Relaxed structures from a DFT study of an O vacancy near the interface of amorphous SiO2 on amorphous InGaZnO4 (model 2)

They can include metastable forms and reference structures, such as a clean host or a free molecule. Learned potentials proposed many of the starting structures, and made any amorphous part.

A reaction's end (ClGa20HIn20O149Si35Zn20), relaxed in HSE06:
246
Lattice="11 0 0 0 11 0 0 0 26.7144" pbc="T T T"
In 8.282 5.701 0.044
O 6.932 1.407 0.098
In 0.003 9.031 0.129
O 3.542 9.093 0.146
Zn 8.991 1.152 0.195
O 7.204 3.89 0.513
Zn 10.659 3.547 0.614
O 6.642 6.861 0.738
O 6.787 9.446 0.942
Zn 5.872 0.126 0.952
O 9.725 10.56 0.973
Ga 2.537 10.562 1.102
Zn 2.698 7.6 1.249
O 9.787 7.88 1.411
O 9.472 2.402 1.741
Zn 2.299 2.594 1.707
O 3.952 6.248 1.704
O 4.219 0.056 1.799
O 1.47 9.203 1.811
O 0.945 4.097 2.025
O 9.01 5.332 2.041
O 1.61 0.878 2.147
Zn 10.7 6.508 2.34
In 8.488 9.235 2.282
Zn 10.53 0.755 2.415
In 7.863 3.417 2.578
In 5.704 6.644 2.606
O 1.481 6.842 2.931
O 3.475 3.345 2.962
In 2.821 5.264 3.184
O 6.569 1.999 3.357
O 7.44 7.624 3.446
Ga 4.541 10.256 3.456
O 8.897 10.821 3.524
O 6.727 5.051 3.625
Ga 1.615 8.588 3.626
O 3.519 8.748 3.707
In 0.051 3.611 3.82
Ga 8.463 5.971 3.79
O 6.332 10.177 3.76
Zn 4.769 2.385 3.986
Zn 1.886 0.825 4.25
O 0.121 1.637 4.21
Ga 7.321 0.659 4.416
O 9.118 4.042 4.355
O 4.415 6.246 4.408
O 10.049 6.675 4.396
O 3.837 0.607 4.489
O 0.895 10.003 4.598
Zn 10.062 0.09 5.12
O 1.516 4.644 5.061
Zn 6.858 8.667 5.101
Ga 5.707 5.117 5.306
Ga 3.689 7.702 5.442
O 1.763 7.772 5.522
O 8.599 1.324 5.623
O 4.537 3.638 5.564
O 5.012 8.98 5.961
Ga 2.742 3.611 6.1
In 0.223 6.332 6.082
O 6.615 6.687 6.109
O 8.287 9.537 6.086
O 6.155 0.924 6.207
O 2.312 1.807 6.217
In 8.992 3.22 6.362
O 7.019 4.187 6.372
Ga 1.065 9.47 6.439
In 4.299 0.022 6.484
O 10.966 10.956 6.897
O 3.928 6.661 7.007
O 9.522 5.283 7.064
Zn 6.137 2.646 7.228
O 2.672 9.857 7.229
Zn 7.849 0.35 7.26
O 10.843 2.991 7.341
Ga 7.71 5.751 7.286
Ga 0.864 1.475 7.358
O 10.842 8.306 7.412
Zn 5.539 7.693 7.471
Ga 9.021 8.796 7.554
O 2.767 4.098 7.857
O 8.024 2.238 8.088
O 1.024 6.076 8.122
Ga 2.918 5.933 8.325
O 8.178 7.355 8.32
O 4.412 0.534 8.545
Zn 10.938 4.489 8.563
Zn 3.31 2.496 8.841
O 8.351 10.075 8.763
O 5.348 3.009 8.941
O 1.646 1.424 9.022
O 7.146 5.209 9.025
O 5.4 8.66 9.051
In 3.531 9.635 9.123
Ga 0.629 7.783 9.187
O 2.534 7.704 9.514
Ga 8.586 2.639 9.764
Ga 5.591 4.601 9.83
O 4.112 5.715 9.759
Ga 8.68 6.124 9.769
O 0.482 9.523 10.018
Zn 9.819 10.527 9.991
O 9.949 1.465 10.132
O 9.474 4.335 10.06
O 10.289 7.026 10.174
In 7.031 8.886 10.26
In 5.224 1.232 10.367
Ga 0.684 1.949 10.468
O 3.692 2.57 10.822
O 1.079 3.749 10.788
O 7.307 2.032 11
O 3.5 10.522 11.001
Ga 3.697 7.019 11.106
O 7.864 7.067 11.142
O 6.08 10.535 11.286
O 8.721 9.666 11.481
Ga 2.759 3.861 11.633
O 5.781 4.699 11.661
In 1.583 10.054 11.693
Zn 10.613 4.628 11.794
O 5.299 7.778 11.857
O 0.913 1.03 12.025
O 2.986 5.632 12.217
In 9.662 7.879 12.191
O 2.729 8.229 12.239
In 7.625 0.33 12.373
Zn 6.711 3.26 12.497
O 10.813 6.249 12.738
In 6.687 6.307 12.703
In 4.423 9.585 12.698
Zn 1.475 7.012 13.149
O 7.972 4.519 13.239
O 0.331 8.97 13.27
O 6.112 1.708 13.391
O 10.304 3.276 13.354
O 2.619 3.371 13.407
O 2.417 10.489 13.719
In 0.978 2.032 13.8
O 8.216 7.449 13.798
O 8.863 0.482 13.891
In 3.494 5.03 14.231
O 5.55 10.386 14.209
Si 9.134 4 14.26
O 5.351 6.095 14.393
Si 1.152 9.809 14.429
Si 5.597 0.916 14.718
H 9.694 5.155 14.919
O 2.25 6.494 15.028
O 0.136 10.97 14.958
Si 9.508 10.811 15.168
O 4.167 1.475 15.255
O 8.466 3.011 15.368
Si 8.311 7.876 15.353
O 9.081 9.284 15.443
O 4.173 8.145 15.588
O 1.63 2.349 15.658
Si 5.403 7.095 15.702
O 1.568 8.906 15.691
O 6.636 1.182 15.944
O 6.771 7.894 15.88
Si 2.638 7.75 15.994
Si 3.139 2.348 16.114
O 3.827 3.93 16.142
O 9.117 6.882 16.336
Si 8.045 1.835 16.397
O 9.166 0.68 16.476
O 5.124 6.094 16.936
Cl 10.967 4.669 17.128
Si 4.622 4.648 17.422
Si 9.407 5.891 17.562
O 2.627 7.523 17.575
O 3.116 1.968 17.67
O 8.002 2.403 17.911
O 5.849 3.74 17.866
O 8.089 5.043 17.909
O 0.747 0.856 18.534
Si 7.342 3.738 18.497
O 3.637 4.835 18.659
Si 2.052 1.812 18.863
O 9.842 6.71 18.863
Si 2.629 7.944 19.131
O 1.488 3.228 19.384
O 2.961 9.498 19.388
O 9.94 9.826 19.524
Si 10.891 0.146 19.724
O 1.202 7.514 19.697
O 3.731 7.105 19.946
O 2.979 1.093 19.984
O 7.333 3.744 20.109
Si 3.862 5.516 20.12
Si 10.867 6.739 20.106
O 9.947 1.252 20.466
Si 2.621 10.615 20.52
O 0.199 5.233 20.617
Si 1.349 4.088 20.743
O 5.341 5.297 20.653
O 1.035 10.609 20.749
Si 9.489 9.155 20.968
O 2.74 4.857 21.069
O 10.141 7.702 21.177
O 7.882 9.134 21.212
Si 6.506 4.43 21.328
Si 9.398 0.806 21.935
O 1.081 2.989 21.889
O 3.323 10.373 21.918
O 7.786 0.653 22.062
O 9.93 10.257 22.111
O 5.8 3.301 22.232
O 7.421 5.417 22.186
Si 7.338 10.105 22.415
O 5.759 9.899 22.456
O 9.994 1.827 23.02
Si 4.442 10.614 23.027
O 4.809 1.147 23.32
Si 0.483 2.421 23.261
O 9.648 5.082 23.434
O 8.647 7.434 23.437
Si 8.224 5.87 23.514
Si 5.254 2.661 23.587
O 7.922 9.831 23.91
O 1.344 1.29 24.048
O 3.911 3.391 24.172
O 0.536 3.611 24.328
O 0.939 6.115 24.309
O 3.899 9.963 24.389
Si 10.785 5.007 24.549
Si 8.861 8.636 24.493
O 6.412 2.801 24.719
O 3.24 7.396 24.806
O 7.476 5.548 24.875
O 10.335 9.029 24.913
Si 2.079 6.435 25.407
Si 4.016 8.703 25.379
O 5.599 8.363 25.461
Si 1.186 1.313 25.674
Si 3.44 3.561 25.704
O 2.772 5.012 25.902
O 8.162 8.101 25.884
O 10.196 4.999 26.077
O 10.763 1.87 26.193
O 2.35 2.421 26.262
Si 6.325 2.869 26.339
O 1.537 10.86 26.264
O 4.734 3.18 26.643
O 1.341 7.184 26.624
Si 6.716 8.225 26.587
